Relaxed surfaces of TiMnOsAl (F-43m)

Miller indices refer to the conventional cell with roughly a = 6.0 Å. A slab's termination, or an adsorbate's site, needn't be the most stable one. Unless it was free, the lattice is the bulk crystal's, which may come from another functional.

A (110) slab (10 Al, 10 Mn, 10 Os and 10 Ti atoms), relaxed in r2SCAN+rVV10:
40
Lattice="7.4281 0 0 -2.4832 7.0122 0 0 0 23.2897" pbc="T T F"
Al 7.37 0.022 7.272
Mn 2.404 0.893 7.289
Al 2.415 3.528 7.272
Mn 4.877 4.399 7.289
Ti 5.07 1.656 7.393
Ti 0.114 5.162 7.393
Os 0.078 2.553 7.526
Os 2.55 6.059 7.526
Al 3.707 0.021 9.481
Mn 6.166 0.906 9.484
Ti 1.227 1.774 9.525
Os 3.712 2.64 9.473
Al -1.249 3.527 9.481
Mn 1.21 4.412 9.484
Ti 3.699 5.28 9.525
Os -1.244 6.146 9.473
Al 7.408 0.033 11.645
Mn 2.46 0.886 11.645
Ti 4.932 1.782 11.645
Os -0.013 2.666 11.645
Al 2.452 3.539 11.645
Mn 4.932 4.392 11.645
Ti -0.024 5.289 11.645
Os 2.459 6.172 11.645
Al 3.707 0.021 13.809
Mn 6.166 0.906 13.805
Ti 1.227 1.774 13.765
Os 3.712 2.64 13.816
Al -1.249 3.527 13.809
Mn 1.21 4.412 13.805
Ti 3.699 5.28 13.765
Os -1.244 6.146 13.816
Os 0.078 2.553 15.763
Os 2.55 6.059 15.763
Ti 5.07 1.656 15.897
Ti 0.114 5.162 15.897
Al 7.37 0.022 16.018
Mn 2.404 0.893 16.001
Al 2.415 3.528 16.018
Mn 4.877 4.399 16.001

A (111) slab (4 Al, 4 Mn, 4 Os and 4 Ti atoms, net moment 2.2 μB), relaxed in r2SCAN+rVV10 with the first 6 atoms held:
16
Lattice="4.2948 0 0 -2.1474 3.7194 0 0 0 27.8414" pbc="T T F"
Al 2.147 1.24 11.748
Os 0 2.48 12.634
Ti 0 0 13.489
Mn 2.147 1.24 14.352
Al 0 2.48 15.249
Os 0 0 16.135
Mn 0 2.48 7.391
Al 0 0 8.331
Os 2.147 1.24 9.117
Ti 0 2.48 9.978
Mn 0 0 10.899
Ti 2.147 1.24 16.994
Mn 0 2.48 17.934
Al 0 0 18.881
Os 2.147 1.24 19.46
Ti 0 2.48 20.394

A (100) slab (8 Al, 8 Mn, 8 Os and 8 Ti atoms), relaxed in r2SCAN+rVV10 with the first 16 atoms held:
32
Lattice="4.2948 0 0 0 8.5803 0 0 0 25.3359" pbc="T T F"
Al 0 0.004 10.385
Ti 2.147 2.142 10.39
Al 0 4.294 10.385
Ti 2.147 6.432 10.39
Os 0 2.16 11.897
Mn 2.147 4.279 11.915
Os 0 6.45 11.897
Mn 2.147 8.569 11.915
Ti 0 0.001 13.426
Al 2.147 2.154 13.421
Ti 0 4.292 13.426
Al 2.147 6.444 13.421
Os 2.147 0.02 14.932
Os 2.147 4.31 14.932
Mn 0 2.139 14.951
Mn 0 6.429 14.951
Ti 0 0.001 7.558
Al 2.147 2.151 7.57
Ti 0 4.291 7.558
Al 2.147 6.442 7.57
Os 2.147 0.009 8.916
Mn 0 2.151 8.853
Os 2.147 4.3 8.916
Mn 0 6.441 8.853
Al 0 0.007 16.532
Ti 2.147 2.164 16.544
Al 0 4.297 16.532
Ti 2.147 6.455 16.544
Os 0 2.15 17.869
Os 0 6.44 17.869
Mn 2.147 0.023 18.289
Mn 2.147 4.313 18.289

A (331) slab (8 Al, 8 Mn, 8 Os and 8 Ti atoms, net moment 0.5 μB), relaxed in r2SCAN+rVV10 with the first 12 atoms held:
32
Lattice="4.2948 0 0 2.1474 9.3518 0 0 0 25.4829" pbc="T T F"
Al 4.295 5.912 10.837
Mn 2.147 4.419 11.171
Ti 4.295 2.951 11.527
Os 2.147 1.489 11.888
Al 4.295 0.004 12.229
Mn 4.295 7.862 12.563
Ti 2.147 6.394 12.92
Os 4.295 4.932 13.281
Al 2.147 3.447 13.622
Mn 4.295 1.953 13.956
Ti 2.147 0.486 14.312
Os 2.147 8.375 14.673
Ti 4.295 1.886 7.507
Al 2.147 8.326 7.936
Os 2.147 0.344 7.953
Mn 4.295 6.882 8.316
Ti 2.147 5.327 8.737
Os 4.295 3.917 9.203
Al 2.147 2.501 9.332
Mn 4.295 0.999 9.734
Ti 4.295 8.862 10.166
Os 2.147 7.363 10.494
Al 4.295 6.923 15.029
Mn 2.147 5.443 15.328
Ti 4.295 3.911 15.686
Os 2.147 2.45 16.091
Al 4.295 0.977 16.359
Mn 4.295 8.903 16.871
Ti 2.147 7.288 17.121
Os 4.295 5.842 17.308
Al 2.147 4.538 17.767
Mn 4.295 2.994 18.089

A (221) slab (22 Al, 22 Mn, 22 Os and 22 Ti atoms), relaxed in r2SCAN+rVV10 with the first 40 atoms held:
88
Lattice="8.5803 0 0 0.0188 12.8783 0 0 0 26.3384" pbc="T T F"
Os 4.28 2.155 10.897
Os 8.57 2.155 10.897
Mn 2.17 8.577 10.89
Mn 6.461 8.577 10.89
Al 2.146 3.58 11.401
Al 6.436 3.58 11.401
Ti 0.017 10.015 11.399
Ti 4.307 10.015 11.399
Mn 0.021 4.999 11.903
Mn 4.311 4.999 11.903
Os 2.149 11.456 11.909
Os 6.439 11.456 11.909
Al 4.286 0.003 12.413
Al 8.576 0.003 12.413
Ti 2.158 6.437 12.411
Ti 6.448 6.437 12.411
Mn 2.161 1.422 12.915
Mn 6.451 1.422 12.915
Os 4.289 7.878 12.921
Os 8.579 7.878 12.921
Ti 0.008 2.859 13.423
Ti 4.298 2.859 13.423
Al 2.155 9.303 13.425
Al 6.445 9.303 13.425
Os 2.139 4.301 13.933
Os 6.429 4.301 13.933
Mn 0.03 10.722 13.927
Mn 4.32 10.722 13.927
Al 4.296 5.726 14.437
Al 8.586 5.726 14.437
Ti 2.167 12.16 14.436
Ti 6.457 12.16 14.436
Os 4.28 0.723 14.946
Os 8.57 0.723 14.946
Mn 2.17 7.145 14.939
Mn 6.461 7.145 14.939
Al 2.146 2.148 15.45
Al 6.436 2.148 15.45
Ti 0.017 8.582 15.448
Ti 4.307 8.582 15.448
Ti 0.023 11.542 7.532
Ti 4.313 11.542 7.532
Os 2.157 0.143 8.107
Os 6.448 0.143 8.107
Al 0.007 1.471 8.279
Al 4.297 1.471 8.279
Ti 2.158 7.923 8.512
Ti 6.449 7.923 8.512
Mn 2.157 2.889 8.808
Mn 6.447 2.889 8.808
Os 4.295 9.384 9.059
Os 8.585 9.384 9.059
Al 2.147 10.741 9.275
Al 6.437 10.741 9.275
Ti 4.274 4.418 9.437
Ti 8.564 4.418 9.437
Mn 4.294 12.165 9.847
Mn 8.584 12.165 9.847
Os 2.142 5.734 10.008
Os 6.432 5.734 10.008
Al 4.294 7.13 10.274
Al 8.584 7.13 10.274
Ti 2.134 0.707 10.411
Ti 6.424 0.707 10.411
Mn 4.294 3.55 15.936
Mn 8.584 3.55 15.936
Os 2.169 10.032 15.991
Os 6.459 10.032 15.991
Ti 2.144 5.012 16.432
Ti 6.434 5.012 16.432
Al 0.032 11.461 16.388
Al 4.322 11.461 16.388
Os 4.293 6.458 17.027
Os 8.583 6.458 17.027
Mn 2.17 12.827 17.083
Mn 6.46 12.827 17.083
Al 2.155 7.851 17.377
Al 6.445 7.851 17.377
Ti 4.282 1.592 17.461
Ti 8.573 1.592 17.461
Os 2.143 3.002 17.857
Os 6.434 3.002 17.857
Mn 4.302 9.323 17.931
Mn 8.592 9.323 17.931
Al 4.283 4.192 18.487
Al 8.573 4.192 18.487
Mn 2.138 5.678 18.908
Mn 6.428 5.678 18.908

A (311) slab (6 Al, 6 Mn, 6 Os and 6 Ti atoms, net moment 1.2 μB), relaxed in r2SCAN+rVV10 with the first 10 atoms held:
24
Lattice="4.2948 0 0 2.1474 7.1109 0 0 0 25.2274" pbc="T T F"
Ti 2.147 5.816 10.552
Mn 2.147 3.218 11.012
Al 2.147 0.653 11.467
Os 4.295 5.189 11.922
Ti 4.295 2.584 12.384
Mn 2.147 7.097 12.844
Al 2.147 4.533 13.298
Os 2.147 1.958 13.754
Ti 4.295 6.464 14.215
Mn 4.295 3.866 14.675
Mn 4.295 4.953 6.961
Al 4.295 0.037 7.86
Os 2.147 4.682 8.389
Ti 2.147 2.125 8.725
Mn 4.295 6.476 9.137
Al 4.295 3.857 9.586
Os 4.295 1.307 10.071
Al 4.295 1.293 15.12
Os 2.147 5.833 15.575
Ti 2.147 3.295 16.228
Mn 2.147 0.627 16.578
Al 4.295 5.105 17.029
Os 4.295 2.547 17.234
Ti 2.147 7.041 17.775

A (210) slab (16 Al, 16 Mn, 16 Os and 16 Ti atoms), relaxed in r2SCAN+rVV10 with the first 24 atoms held:
64
Lattice="7.4281 0 0 2.4832 11.0884 0 0 0 24.8906" pbc="T T F"
Os 1.254 2.214 10.742
Os 6.209 7.759 10.742
Mn 7.415 4.993 10.751
Mn 4.943 10.538 10.751
Al 0.005 -0.001 11.424
Ti 6.188 2.773 11.426
Al 4.96 5.543 11.424
Ti 3.716 8.317 11.426
Os 4.968 0.551 12.1
Mn 3.701 3.33 12.109
Os 2.495 6.095 12.1
Mn 8.657 8.874 12.109
Ti 2.474 1.109 12.784
Al 1.246 3.88 12.782
Ti 7.43 6.654 12.784
Al 6.202 9.424 12.782
Mn 7.415 1.666 13.467
Os 6.209 4.432 13.458
Mn 4.943 7.211 13.467
Os 3.737 9.976 13.458
Al 4.96 2.216 14.14
Ti 3.716 4.99 14.142
Al 2.488 7.76 14.14
Ti 8.671 10.534 14.142
Ti 5.195 2.106 7.54
Al 3.748 5.013 7.496
Ti 2.723 7.65 7.54
Al 8.704 10.557 7.496
Mn 2.505 2.8 7.956
Mn 7.461 8.345 7.956
Os 1.355 5.501 8.167
Os 6.311 11.045 8.167
Ti 1.315 0.445 8.735
Al 7.459 3.357 8.721
Ti 6.271 5.989 8.735
Al 4.987 8.901 8.721
Mn 6.237 1.158 9.403
Os 4.972 3.857 9.409
Mn 3.764 6.703 9.403
Os 2.5 9.401 9.409
Al 3.725 1.646 10.063
Ti 2.471 4.464 10.09
Al 8.681 7.19 10.063
Ti 7.426 10.008 10.09
Os 2.478 2.75 14.814
Mn 8.641 5.539 14.835
Os 7.434 8.294 14.814
Mn 6.168 11.083 14.835
Al 1.205 0.542 15.459
Ti 7.395 3.299 15.512
Al 6.16 6.086 15.459
Ti 4.922 8.843 15.512
Os 6.13 1.002 16.125
Os 3.657 6.546 16.125
Mn 4.911 3.939 16.437
Mn 2.439 9.484 16.437
Ti 3.616 1.449 16.824
Ti 8.571 6.993 16.824
Al 2.328 4.371 16.903
Al 7.283 9.915 16.903
Os 7.299 4.858 17.338
Os 4.826 10.402 17.338
Mn 0.694 1.887 17.711
Mn 5.649 7.431 17.711
